Relaxed structures: Fm-3m LaTe(100) on I4/mmm Ba2HfS4(001)

5 cells of LaTe(100) on 4 of Ba2HfS4(001), with [031] along [010]; the film is strained by −3.7% and −3.7% in the plane and +0.8% along its normal. The learned potential PET-MAD placed the film on the substrate, for up to three pairs of terminations. DFT then relaxed up to 6 Å on each side of the interface, with the rest of the substrate held and the rest of the film rigid, and the same atoms of each slab alone.

The interface (24 Ba, 12 Hf, 20 La, 48 S and 20 Te atoms), relaxed in r2SCAN+rVV10:
124
Lattice="9.8442 0 0 0 9.8442 0 0 0 48" pbc="T T F"
S 4.919 4.919 7.088
S 9.841 4.919 7.088
S 4.919 9.841 7.088
S 9.841 9.841 7.088
Ba 2.464 2.459 7.507
Ba 7.386 2.459 7.507
Ba 2.464 7.381 7.507
Ba 7.386 7.381 7.507
S 0.004 2.459 9.648
S 4.926 2.459 9.648
Hf 0.001 4.92 9.607
S 2.462 4.919 9.647
Hf 4.923 4.92 9.607
S 7.384 4.919 9.647
S 0.004 7.381 9.648
S 4.926 7.381 9.648
Hf 0.001 9.842 9.607
S 2.462 9.841 9.647
Hf 4.923 9.842 9.607
S 7.384 9.841 9.647
Ba 2.461 2.461 11.882
Ba 7.383 2.461 11.882
Ba 2.461 7.383 11.882
Ba 7.383 7.383 11.882
S 0 0 12.2
S 4.922 0 12.2
S 0 4.922 12.2
S 4.922 4.922 12.2
S 2.461 2.461 14.956
S 7.383 2.461 14.956
S 2.461 7.383 14.956
S 7.383 7.383 14.956
Ba 0 0 15.274
Ba 4.922 0 15.274
Ba 0 4.922 15.274
Ba 4.922 4.922 15.274
S 2.461 0 17.512
S 7.383 0 17.512
S 0 2.461 17.512
Hf 2.461 2.461 17.512
S 4.922 2.461 17.512
Hf 7.383 2.461 17.512
S 2.461 4.922 17.512
S 7.383 4.922 17.512
S 0 7.383 17.512
Hf 2.461 7.383 17.512
S 4.922 7.383 17.512
Hf 7.383 7.383 17.512
Ba 0 0 19.75
Ba 4.922 0 19.75
Ba 0 4.922 19.75
Ba 4.922 4.922 19.75
S 2.461 2.461 20.069
S 7.383 2.461 20.069
S 2.461 7.383 20.069
S 7.383 7.383 20.069
S 0 0 22.824
S 4.922 0 22.824
S 0 4.922 22.824
S 4.922 4.922 22.824
Ba 2.461 2.461 23.143
Ba 7.383 2.461 23.143
Ba 2.461 7.383 23.143
Ba 7.383 7.383 23.143
S 7.332 0.019 25.298
Hf 9.791 0.03 25.346
Hf 4.976 4.891 25.349
S 7.436 4.901 25.296
Hf 0.03 4.975 25.346
S 4.902 7.331 25.297
S 0.02 7.435 25.297
Hf 4.892 9.79 25.348
S 2.415 0.042 25.477
S 4.878 2.414 25.482
S 0.038 2.507 25.471
S 2.508 4.881 25.476
Ba 7.381 2.456 27.374
Ba 2.46 7.386 27.374
Ba 7.387 7.381 27.369
Ba 2.442 2.466 27.519
S 9.437 0.076 27.98
S 5.346 4.848 27.983
S 0.081 5.331 27.981
S 4.853 9.423 27.983
La 6.292 4.488 30.749
La 4.515 8.484 30.747
La 8.515 0.417 30.752
La 0.444 6.26 30.753
Te 5.494 1.554 30.871
Te 9.316 3.348 30.867
Te 3.377 5.461 30.873
Te 7.403 7.374 30.908
Te 1.583 9.282 30.867
La 2.483 2.448 31.353
La 5.42 1.479 34.121
La 9.391 3.417 34.118
La 3.453 5.386 34.121
La 1.514 9.357 34.119
Te 8.385 0.473 34.169
Te 6.425 4.423 34.167
Te 0.508 6.391 34.169
La 7.405 7.37 34.192
Te 4.458 8.351 34.166
Te 2.483 2.449 34.441
Te 5.436 1.465 37.373
Te 9.373 3.434 37.373
Te 3.467 5.403 37.373
Te 7.405 7.372 37.373
Te 1.498 9.341 37.373
La 8.39 0.48 37.595
La 2.484 2.449 37.595
La 6.421 4.418 37.595
La 0.515 6.387 37.595
La 4.452 8.356 37.595
La 5.436 1.473 40.473
La 9.374 3.442 40.473
La 3.467 5.41 40.473
La 7.405 7.379 40.473
La 1.499 9.348 40.473
Te 8.389 0.487 40.991
Te 2.482 2.456 40.991
Te 6.42 4.425 40.991
Te 0.514 6.394 40.991
Te 4.451 8.363 40.991

The strained slab of Fm-3m LaTe(100) alone (20 La and 20 Te atoms), relaxed in r2SCAN+rVV10:
40
Lattice="9.8442 0 0 0 9.8442 0 0 0 24" pbc="T T F"
Te 5.437 1.464 6.748
Te 9.375 3.432 6.747
Te 3.468 5.401 6.747
Te 7.406 7.37 6.747
Te 1.5 9.339 6.748
La 8.39 0.479 7.337
La 2.484 2.448 7.337
La 6.422 4.417 7.337
La 0.515 6.386 7.337
La 4.453 8.354 7.337
La 5.438 1.463 10.092
La 9.376 3.432 10.091
La 3.469 5.4 10.091
La 7.407 7.369 10.091
La 1.5 9.338 10.092
Te 8.391 0.478 10.51
Te 2.485 2.447 10.51
Te 6.422 4.416 10.51
Te 0.516 6.385 10.51
Te 4.454 8.354 10.51
Te 5.436 1.462 13.529
Te 9.374 3.43 13.529
Te 3.467 5.399 13.529
Te 7.405 7.368 13.529
Te 1.499 9.337 13.529
La 8.391 0.477 13.75
La 2.484 2.446 13.75
La 6.422 4.414 13.75
La 0.515 6.383 13.75
La 4.453 8.352 13.75
La 5.437 1.469 16.629
La 9.375 3.438 16.629
La 3.468 5.407 16.629
La 7.406 7.376 16.629
La 1.499 9.345 16.629
Te 8.39 0.484 17.147
Te 2.483 2.453 17.147
Te 6.421 4.421 17.147
Te 0.514 6.39 17.147
Te 4.452 8.359 17.147
